Relaxed point defects in NiPdSi2 (P21/m)

Each is one defect in a periodic cell, named by the atoms that it adds and removes. Nearby atoms may have rearranged, and its site needn't be the most stable one. Unless it was free, the lattice is the bulk crystal's, which may come from another functional.

One Ni vacancy (Ni15Pd16Si32), relaxed in r2SCAN:
63
Lattice="-5.3067 6.8196 -5.8657 -5.3067 -6.8196 -5.8657 -5.4111 -6.8196 5.8544" pbc="T T T"
Si -9.126 -0.823 -9.283
Si -12.251 -2.551 -8.339
Ni -10.693 -4.265 -7.686
Ni -10.681 -0.94 -7.634
Pd -13.366 -4.282 -7.023
Pd -7.979 -4.279 -7.012
Pd -8.003 -0.847 -7.024
Pd -8.003 2.551 -7.024
Si -9.828 0.852 -6.389
Si -15.214 -5.967 -6.253
Si -9.798 -5.967 -6.327
Si -9.808 -2.607 -6.29
Si -11.533 -4.27 -5.401
Si -6.128 -4.348 -5.396
Si -6.167 -0.864 -5.412
Si -6.167 2.569 -5.412
Pd -13.373 -5.967 -4.695
Pd -7.933 -5.967 -4.685
Pd -7.966 -2.561 -4.716
Pd -7.988 0.852 -4.732
Ni -10.643 -5.967 -4.06
Ni -5.298 -2.603 -4.073
Ni -5.288 0.852 -4.065
Ni -5.298 4.308 -4.073
Ni -10.641 -2.587 -4.037
Si -9.083 -7.665 -3.386
Si -9.083 -4.27 -3.386
Si -3.819 -4.292 -3.417
Si -9.1 -0.857 -3.404
Si -3.758 -0.863 -3.395
Si -3.758 2.568 -3.395
Si -6.66 -5.967 -2.557
Si -12.29 -9.374 -2.481
Si -12.302 -5.967 -2.495
Si -12.29 -2.56 -2.481
Si -6.944 -2.564 -2.473
Si -6.925 0.852 -2.494
Ni -10.739 -11.072 -1.859
Ni -10.739 -0.863 -1.859
Ni -10.742 -7.648 -1.844
Ni -10.742 -4.287 -1.844
Ni -5.375 -4.175 -1.768
Ni -5.387 -0.849 -1.82
Pd -8.025 -7.617 -1.164
Pd -8.025 -4.317 -1.164
Pd -8.059 -0.832 -1.157
Pd -2.672 -0.836 -1.146
Si -9.853 -9.36 -0.512
Si -9.855 -5.967 -0.472
Si -9.853 -2.574 -0.512
Si -4.501 -2.507 -0.424
Si -6.209 -7.698 0.472
Si -6.209 -4.237 0.472
Si -6.226 -0.845 0.464
Si -0.821 -0.767 0.47
Pd -8.046 -9.376 1.139
Pd -8.046 -2.559 1.139
Pd -2.66 -2.554 1.149
Pd -8.028 -5.967 1.15
Ni -5.335 -5.967 1.788
Ni -5.335 -2.528 1.829
Si -3.794 -4.258 2.461
Si -6.965 -5.967 3.364
